Relaxed structures from a DFT study of interstitial Ta at the Frank partial of interstitial type in Si (Fd-3m)

They can include metastable forms and reference structures, such as a clean host or a free molecule. Learned potentials proposed many of the starting structures, and made any amorphous part.

The defect in the dipole's cell (Si624Ta, charge -1), relaxed in r2SCAN:
625
Lattice="20.0514 -20.3168 -0.0005 20.2121 20.3168 -0.0013 0 0 15.3992" pbc="T T T"
Si 25.353 -12.413 0.017
Si 25.366 -10.074 0.05
Si 18.64 -9.76 0.019
Si 14.135 -9.107 0.009
Si 20.886 -9.03 0.035
Si 14.145 -6.727 0.045
Si 28.078 3.072 0.029
Si 25.605 6.771 0.034
Si 18.815 9.019 0.034
Si 25.615 9.171 0.001
Si 21.067 9.764 0.013
Si 14.336 12.4 0.02
Si 27.652 -9.555 0.091
Si 27.645 -7.18 0.098
Si 20.9 -6.686 0.07
Si 29.919 -6.64 0.096
Si 23.174 -6.025 0.084
Si 16.376 -5.876 0.064
Si 29.94 -4.271 0.097
Si 23.199 -3.663 0.117
Si 16.387 -3.502 0.112
Si 25.475 -2.996 0.124
Si 11.803 -2.793 0.12
Si 18.661 -2.735 0.116
Si 21.058 2.739 0.11
Si 23.343 3.511 0.096
Si 16.466 3.605 0.129
Si 23.368 5.895 0.057
Si 16.512 5.98 0.091
Si 9.783 6.551 0.125
Si 18.794 6.666 0.069
Si 12.051 7.128 0.11
Si 12.048 9.506 0.091
Si 14.329 10.054 0.053
Si 25.325 -0.607 0.189
Si 18.708 -0.365 0.176
Si 20.979 0.367 0.167
Si 14.177 2.896 0.16
Si 9.76 4.157 0.173
Si 27.564 -0.045 0.263
Si 14.178 0.48 0.274
Si 11.916 -0.286 0.424
Si 8.286 -1.331 1.474
Si 5.998 -1.133 1.603
Si 33.663 1.157 1.649
Si 33.658 -1.106 1.684
Si 5.938 1.127 1.66
Si 3.825 1.951 1.749
Si 22.063 18.347 1.742
Si 19.719 -19.146 1.768
Si 6.39 -4.758 1.844
Si 8.507 -3.622 1.845
Si 35.783 -1.928 1.758
Ta 28.907 1.317 1.785
Si 31.429 1.59 1.76
Si 37.785 1.989 1.76
Si 22.127 16.004 1.839
Si 19.912 19.158 1.765
Si 24.111 -16.068 1.875
Si 17.551 -15.984 1.854
Si 19.748 -15.204 1.866
Si 26.441 -13.264 1.942
Si 13.116 -13.096 1.886
Si 19.748 -12.873 1.904
Si 15.293 -12.169 1.901
Si 21.984 -12.156 1.922
Si 15.287 -9.82 1.933
Si 10.82 -9.516 1.9
Si 17.512 -8.995 1.949
Si 10.872 -7.153 1.892
Si 33.312 -4.723 1.899
Si 35.607 -4.237 1.874
Si 31.237 3.892 1.935
Si 6.358 4.73 1.9
Si 33.367 4.91 1.867
Si 28.874 7.286 1.899
Si 22.221 9.022 1.939
Si 28.91 9.646 1.897
Si 24.451 9.879 1.92
Si 17.709 12.155 1.918
Si 24.45 12.241 1.886
Si 19.946 12.881 1.897
Si 26.628 13.233 1.869
Si 13.248 13.262 1.943
Si 19.931 15.214 1.859
Si 28.743 -10.461 2.021
Si 22.003 -9.823 1.958
Si 24.281 -9.209 1.978
Si 31.006 -7.53 2.025
Si 24.296 -6.851 2.007
Si 17.522 -6.638 1.987
Si 26.58 -6.247 2.027
Si 12.986 -5.992 1.974
Si 19.78 -5.884 2.001
Si 12.976 -3.567 2.035
Si 19.808 -3.522 2.037
Si 22.092 -2.811 2.048
Si 15.234 -2.719 2.045
Si 24.519 2.704 2.005
Si 19.907 3.524 2.032
Si 26.768 3.592 1.962
Si 19.942 5.889 1.995
Si 26.795 6.045 1.955
Si 13.12 6.2 2.039
Si 22.21 6.656 1.974
Si 15.401 6.825 2.013
Si 8.697 7.48 2.035
Si 15.42 9.189 1.98
Si 17.697 9.818 1.955
Si 10.963 10.415 2.02
Si 26.603 -3.846 2.055
Si 28.931 -3.366 2.081
Si 22.108 -0.432 2.1
Si 24.368 0.304 2.132
Si 17.576 0.426 2.112
Si 17.614 2.801 2.055
Si 10.796 3.153 2.132
Si 13.078 3.796 2.076
Si 15.311 -0.329 2.171
Si 10.872 0.72 2.426
Si 28.97 -1.059 2.58
Si 8.815 -0.063 3.337
Si 5.017 -1.923 3.55
Si 32.513 -1.558 3.632
Si 30.861 0.146 3.552
Si 7.137 1.596 3.581
Si 34.63 1.975 3.597
Si 20.736 -18.345 3.698
Si 2.858 -1.161 3.657
Si 36.799 -1.132 3.683
Si 2.822 1.152 3.675
Si 36.78 1.184 3.678
Si 18.89 18.359 3.693
Si 20.822 -16.003 3.787
Si 23.041 -15.271 3.804
Si 16.473 -15.206 3.79
Si 23.075 -12.958 3.844
Si 16.433 -12.883 3.824
Si 18.646 -12.093 3.836
Si 11.982 -10.146 3.828
Si 7.59 -7.681 3.802
Si 9.717 -6.511 3.807
Si 5.182 -4.211 3.759
Si 9.735 -4.129 3.793
Si 32.239 -3.863 3.828
Si 28.087 2.899 3.84
Si 7.444 3.877 3.822
Si 34.516 4.271 3.782
Si 29.988 4.409 3.833
Si 30.042 6.736 3.838
Si 32.164 7.832 3.815
Si 25.618 9.167 3.842
Si 27.757 10.276 3.823
Si 21.062 12.107 3.824
Si 23.277 12.915 3.806
Si 16.615 12.962 3.84
Si 23.228 15.239 3.769
Si 16.633 15.278 3.801
Si 18.85 16.013 3.779
Si 25.356 -12.408 3.868
Si 25.372 -10.067 3.902
Si 18.646 -9.754 3.872
Si 27.658 -9.544 3.943
Si 14.133 -9.106 3.862
Si 20.894 -9.021 3.888
Si 14.145 -6.727 3.896
Si 20.913 -6.674 3.922
Si 23.19 -6.005 3.936
Si 16.377 -5.875 3.916
Si 23.36 3.503 3.927
Si 23.372 5.888 3.893
Si 16.513 5.981 3.94
Si 18.795 6.666 3.916
Si 25.607 6.763 3.869
Si 18.815 9.019 3.882
Si 12.048 9.507 3.943
Si 21.067 9.764 3.86
Si 14.329 10.054 3.903
Si 14.336 12.401 3.868
Si 27.655 -7.165 3.955
Si 29.93 -6.619 3.977
Si 29.944 -4.241 4.03
Si 23.226 -3.638 3.966
Si 16.388 -3.501 3.963
Si 25.506 -2.949 3.99
Si 11.803 -2.792 3.97
Si 18.663 -2.734 3.968
Si 18.713 -0.365 4.029
Si 20.987 0.367 4.019
Si 21.069 2.737 3.953
Si 14.178 2.896 4.009
Si 16.467 3.606 3.978
Si 9.759 4.157 4.023
Si 9.783 6.551 3.976
Si 12.05 7.129 3.961
Si 25.503 -0.555 4.056
Si 14.178 0.48 4.123
Si 27.781 0.1 4.185
Si 11.916 -0.286 4.274
Si 8.28 -1.331 5.325
Si 5.991 -1.133 5.455
Si 5.933 1.127 5.512
Si 33.678 1.181 5.518
Si 31.399 1.423 5.469
Si 19.72 -19.146 5.621
Si 35.812 -1.935 5.617
Si 33.707 -1.084 5.569
Si 3.819 1.95 5.603
Si 37.787 1.988 5.616
Si 22.06 18.348 5.591
Si 19.909 19.158 5.616
Si 24.111 -16.069 5.726
Si 17.557 -15.984 5.709
Si 19.753 -15.202 5.719
Si 13.088 -13.159 5.735
Si 10.814 -9.525 5.749
Si 10.868 -7.158 5.743
Si 6.387 -4.757 5.695
Si 35.618 -4.24 5.727
Si 8.505 -3.622 5.694
Si 31.184 3.734 5.708
Si 33.311 4.83 5.711
Si 24.448 12.239 5.733
Si 19.946 12.88 5.746
Si 26.625 13.235 5.719
Si 19.931 15.214 5.708
Si 22.126 16.005 5.687
Si 26.442 -13.263 5.792
Si 19.753 -12.87 5.757
Si 15.271 -12.201 5.753
Si 21.989 -12.15 5.773
Si 15.275 -9.844 5.782
Si 22.01 -9.815 5.809
Si 24.287 -9.196 5.829
Si 17.504 -9.006 5.8
Si 17.52 -6.645 5.836
Si 12.983 -5.997 5.824
Si 33.324 -4.727 5.755
Si 24.522 2.707 5.847
Si 26.802 3.542 5.794
Si 6.358 4.731 5.75
Si 19.944 5.889 5.841
Si 26.778 6.006 5.778
Si 22.213 6.653 5.815
Si 28.841 7.278 5.756
Si 22.221 9.019 5.785
Si 15.421 9.189 5.829
Si 28.9 9.641 5.756
Si 17.698 9.817 5.804
Si 24.451 9.876 5.763
Si 17.71 12.155 5.767
Si 13.253 13.259 5.795
Si 28.745 -10.458 5.872
Si 31.01 -7.53 5.888
Si 24.308 -6.834 5.859
Si 26.591 -6.221 5.88
Si 19.782 -5.884 5.85
Si 26.626 -3.814 5.91
Si 12.973 -3.57 5.885
Si 19.814 -3.521 5.886
Si 22.102 -2.804 5.895
Si 15.232 -2.721 5.895
Si 22.144 -0.428 5.938
Si 17.617 2.801 5.902
Si 19.911 3.525 5.875
Si 13.079 3.795 5.925
Si 13.121 6.198 5.888
Si 15.402 6.825 5.862
Si 8.697 7.482 5.885
Si 10.965 10.415 5.875
Si 28.904 -3.17 5.962
Si 15.309 -0.33 6.02
Si 24.419 0.314 5.969
Si 17.575 0.426 5.96
Si 10.797 3.153 5.982
Si 28.845 -0.729 6.244
Si 10.872 0.72 6.274
Si 8.816 -0.062 7.184
Si 30.834 0.106 7.283
Si 5.008 -1.92 7.402
Si 7.138 1.596 7.429
Si 32.507 -1.566 7.488
Si 2.847 -1.161 7.512
Si 36.81 -1.135 7.547
Si 2.813 1.152 7.529
Si 36.787 1.18 7.539
Si 34.639 1.963 7.469
Si 20.725 -18.346 7.557
Si 20.824 -16.004 7.639
Si 16.462 -15.212 7.637
Si 5.178 -4.208 7.609
Si 9.731 -4.13 7.643
Si 34.502 4.259 7.629
Si 23.225 15.24 7.618
Si 18.854 16.011 7.631
Si 18.897 18.356 7.55
Si 23.042 -15.27 7.654
Si 23.077 -12.957 7.694
Si 16.431 -12.888 7.673
Si 25.358 -12.405 7.718
Si 18.645 -12.093 7.685
Si 11.957 -10.198 7.672
Si 18.649 -9.752 7.72
Si 14.115 -9.138 7.709
Si 20.898 -9.013 7.736
Si 7.583 -7.679 7.654
Si 14.135 -6.748 7.744
Si 9.714 -6.514 7.656
Si 32.241 -3.865 7.676
Si 7.444 3.877 7.671
Si 29.964 4.203 7.66
Si 23.366 5.892 7.743
Si 29.991 6.594 7.661
Si 25.606 6.755 7.707
Si 32.12 7.757 7.659
Si 18.815 9.019 7.731
Si 25.613 9.161 7.686
Si 21.067 9.762 7.708
Si 27.749 10.278 7.675
Si 21.061 12.106 7.674
Si 14.34 12.399 7.721
Si 23.274 12.916 7.653
Si 16.619 12.959 7.692
Si 16.638 15.275 7.655
Si 25.374 -10.064 7.751
Si 27.66 -9.539 7.791
Si 27.656 -7.159 7.802
Si 20.922 -6.663 7.771
Si 29.922 -6.581 7.815
Si 23.202 -5.983 7.786
Si 16.369 -5.886 7.764
Si 23.244 -3.608 7.819
Si 16.384 -3.508 7.811
Si 25.531 -2.905 7.841
Si 11.801 -2.794 7.819
Si 18.662 -2.737 7.814
Si 21.071 2.741 7.798
Si 27.923 2.805 7.781
Si 23.36 3.509 7.774
Si 16.47 3.606 7.826
Si 16.514 5.981 7.789
Si 9.784 6.549 7.824
Si 18.797 6.666 7.764
Si 12.052 7.124 7.81
Si 12.051 9.5 7.792
Si 14.331 10.053 7.753
Si 29.932 -4.184 7.852
Si 25.53 -0.484 7.939
Si 18.719 -0.366 7.87
Si 20.997 0.369 7.855
Si 14.179 2.895 7.858
Si 9.759 4.157 7.872
Si 14.175 0.478 7.971
Si 11.913 -0.287 8.123
Si 27.793 0.283 8.095
Si 8.283 -1.329 9.172
Si 5.995 -1.133 9.302
Si 31.346 1.368 9.282
Si 33.695 -1.098 9.427
Si 5.936 1.127 9.36
Si 33.635 1.165 9.363
Si 19.707 -19.148 9.483
Si 6.384 -4.752 9.544
Si 8.503 -3.62 9.543
Si 35.805 -1.935 9.476
Si 3.823 1.95 9.45
Si 37.769 1.982 9.486
Si 22.126 16.003 9.54
Si 22.051 18.347 9.45
Si 19.896 19.156 9.482
Si 24.113 -16.069 9.575
Si 17.55 -15.989 9.556
Si 19.748 -15.204 9.566
Si 26.443 -13.264 9.641
Si 13.075 -13.176 9.58
Si 19.751 -12.873 9.604
Si 15.26 -12.211 9.598
Si 21.987 -12.152 9.621
Si 15.269 -9.853 9.63
Si 10.81 -9.544 9.596
Si 17.499 -9.01 9.647
Si 10.863 -7.17 9.589
Si 33.322 -4.728 9.604
Si 35.616 -4.241 9.577
Si 31.182 3.68 9.566
Si 6.359 4.73 9.599
Si 33.299 4.813 9.561
Si 28.845 7.234 9.596
Si 22.219 9.02 9.635
Si 28.898 9.612 9.594
Si 24.448 9.877 9.608
Si 17.71 12.155 9.621
Si 24.446 12.24 9.58
Si 19.946 12.88 9.598
Si 26.62 13.241 9.568
Si 13.252 13.259 9.644
Si 19.931 15.214 9.561
Si 28.745 -10.461 9.718
Si 22.009 -9.817 9.657
Si 24.285 -9.198 9.677
Si 31.008 -7.531 9.714
Si 24.306 -6.835 9.706
Si 17.517 -6.649 9.684
Si 26.587 -6.224 9.727
Si 12.98 -6.007 9.671
Si 19.778 -5.885 9.697
Si 12.97 -3.577 9.733
Si 19.81 -3.522 9.734
Si 22.096 -2.8 9.744
Si 15.23 -2.725 9.742
Si 24.489 2.73 9.723
Si 19.914 3.525 9.726
Si 26.745 3.592 9.697
Si 19.943 5.889 9.691
Si 26.743 6.034 9.655
Si 13.123 6.196 9.738
Si 22.211 6.654 9.668
Si 15.403 6.825 9.712
Si 8.697 7.48 9.733
Si 15.422 9.19 9.68
Si 17.699 9.817 9.656
Si 10.964 10.414 9.713
Si 26.622 -3.817 9.754
Si 28.901 -3.176 9.808
Si 22.118 -0.423 9.791
Si 24.381 0.333 9.827
Si 17.572 0.425 9.801
Si 17.618 2.8 9.751
Si 10.797 3.153 9.831
Si 13.08 3.794 9.774
Si 15.307 -0.333 9.864
Si 28.817 -0.73 10.113
Si 10.872 0.72 10.124
Si 8.816 -0.063 11.034
Si 30.802 0.108 11.159
Si 5.016 -1.921 11.25
Si 32.477 -1.564 11.346
Si 7.14 1.596 11.278
Si 34.565 1.948 11.335
Si 20.736 -18.346 11.403
Si 2.858 -1.161 11.358
Si 36.77 -1.137 11.421
Si 2.822 1.152 11.377
Si 36.732 1.179 11.399
Si 18.869 18.359 11.415
Si 20.822 -16.004 11.486
Si 23.041 -15.272 11.502
Si 16.457 -15.218 11.483
Si 23.074 -12.96 11.542
Si 16.425 -12.894 11.517
Si 18.639 -12.098 11.531
Si 11.957 -10.198 11.523
Si 7.584 -7.681 11.495
Si 9.714 -6.514 11.503
Si 5.179 -4.209 11.461
Si 9.73 -4.13 11.489
Si 32.236 -3.868 11.526
Si 7.445 3.877 11.521
Si 29.968 4.194 11.513
Si 34.497 4.25 11.477
Si 29.996 6.588 11.514
Si 32.122 7.757 11.506
Si 25.603 9.182 11.542
Si 27.752 10.275 11.515
Si 21.063 12.105 11.525
Si 23.277 12.911 11.506
Si 16.615 12.962 11.545
Si 23.227 15.236 11.469
Si 16.633 15.279 11.507
Si 18.849 16.013 11.483
Si 25.355 -12.411 11.565
Si 25.369 -10.071 11.598
Si 18.644 -9.757 11.568
Si 27.655 -9.55 11.638
Si 14.115 -9.139 11.557
Si 20.893 -9.019 11.584
Si 27.649 -7.175 11.645
Si 14.134 -6.749 11.593
Si 20.914 -6.67 11.618
Si 29.921 -6.619 11.644
Si 23.192 -5.994 11.633
Si 16.368 -5.888 11.612
Si 27.914 2.809 11.637
Si 23.358 5.901 11.604
Si 16.515 5.98 11.64
Si 18.798 6.665 11.616
Si 25.588 6.789 11.574
Si 18.816 9.017 11.582
Si 12.05 9.502 11.636
Si 21.068 9.761 11.561
Si 14.33 10.055 11.604
Si 14.336 12.403 11.573
Si 29.935 -4.242 11.666
Si 23.229 -3.619 11.665
Si 16.381 -3.51 11.66
Si 25.513 -2.925 11.683
Si 11.802 -2.795 11.668
Si 18.657 -2.738 11.663
Si 18.699 -0.366 11.718
Si 20.966 0.371 11.702
Si 21.059 2.744 11.661
Si 14.179 2.895 11.707
Si 23.347 3.517 11.651
Si 16.469 3.604 11.675
Si 9.76 4.157 11.722
Si 9.784 6.55 11.674
Si 12.052 7.125 11.657
Si 25.481 -0.505 11.776
Si 14.179 0.478 11.82
Si 27.723 0.259 11.941
Si 11.916 -0.287 11.972
Si 8.286 -1.331 13.023
Si 5.997 -1.133 13.152
Si 5.94 1.127 13.21
Si 33.541 1.174 13.242
Si 31.232 1.358 13.235
Si 19.713 -19.147 13.321
Si 35.732 -1.919 13.348
Si 33.599 -1.088 13.322
Si 3.827 1.95 13.3
Si 37.776 1.985 13.315
Si 22.063 18.345 13.292
Si 19.913 19.157 13.319
Si 24.112 -16.068 13.425
Si 17.55 -15.988 13.402
Si 19.747 -15.206 13.414
Si 13.083 -13.164 13.427
Si 15.266 -12.206 13.444
Si 10.814 -9.528 13.445
Si 10.866 -7.16 13.437
Si 6.388 -4.757 13.393
Si 35.607 -4.233 13.428
Si 8.506 -3.622 13.394
Si 31.186 3.698 13.429
Si 6.358 4.729 13.449
Si 33.303 4.823 13.404
Si 28.855 7.263 13.442
Si 28.9 9.63 13.438
Si 24.448 12.241 13.437
Si 19.946 12.88 13.447
Si 26.626 13.234 13.418
Si 19.931 15.213 13.41
Si 22.127 16.002 13.389
Si 26.441 -13.265 13.49
Si 19.746 -12.876 13.452
Si 21.981 -12.16 13.469
Si 15.271 -9.848 13.479
Si 21.999 -9.828 13.506
Si 24.274 -9.217 13.524
Si 17.5 -9.01 13.496
Si 17.514 -6.65 13.533
Si 12.982 -6 13.521
Si 19.774 -5.89 13.546
Si 33.316 -4.719 13.458
Si 26.763 3.626 13.537
Si 19.941 5.89 13.547
Si 26.753 6.059 13.498
Si 22.209 6.658 13.529
Si 22.219 9.023 13.491
Si 15.421 9.189 13.529
Si 17.698 9.817 13.505
Si 24.449 9.879 13.471
Si 17.71 12.154 13.47
Si 13.246 13.264 13.498
Si 28.743 -10.463 13.568
Si 31.006 -7.541 13.559
Si 24.285 -6.861 13.553
Si 26.563 -6.264 13.572
Si 26.588 -3.874 13.59
Si 12.972 -3.571 13.583
Si 19.803 -3.527 13.583
Si 28.875 -3.304 13.598
Si 22.087 -2.811 13.593
Si 15.231 -2.722 13.593
Si 22.079 -0.431 13.63
Si 24.326 0.318 13.648
Si 24.503 2.719 13.587
Si 17.612 2.801 13.604
Si 19.904 3.525 13.582
Si 13.08 3.796 13.624
Si 13.121 6.199 13.587
Si 15.402 6.824 13.562
Si 8.696 7.479 13.583
Si 10.964 10.408 13.562
Si 15.307 -0.331 13.718
Si 17.573 0.426 13.658
Si 10.797 3.153 13.681
Si 28.749 -0.92 13.854
Si 10.874 0.72 13.974
Si 8.819 -0.064 14.885
Si 5.018 -1.923 15.1
Si 30.505 0.112 15.109
Si 7.142 1.596 15.129
Si 34.605 1.975 15.138
Si 20.736 -18.346 15.246
Si 32.322 -1.507 15.23
Si 2.86 -1.162 15.207
Si 36.802 -1.132 15.24
Si 2.822 1.151 15.223
Si 36.761 1.184 15.231
Si 18.891 18.358 15.246
Si 20.821 -16.004 15.335
Si 16.463 -15.21 15.332
Si 7.59 -7.682 15.348
Si 5.182 -4.211 15.31
Si 9.735 -4.129 15.341
Si 34.501 4.272 15.324
Si 23.228 15.239 15.319
Si 18.849 16.013 15.33
Si 23.04 -15.273 15.352
Si 23.071 -12.961 15.392
Si 16.427 -12.887 15.368
Si 18.64 -12.098 15.381
Si 11.983 -10.142 15.374
Si 9.718 -6.513 15.355
Si 32.226 -3.842 15.376
Si 7.445 3.878 15.371
Si 30.065 4.403 15.375
Si 30.068 6.733 15.36
Si 32.174 7.837 15.355
Si 27.758 10.274 15.368
Si 21.062 12.107 15.375
Si 23.277 12.915 15.358
Si 16.615 12.962 15.391
Si 16.631 15.279 15.352
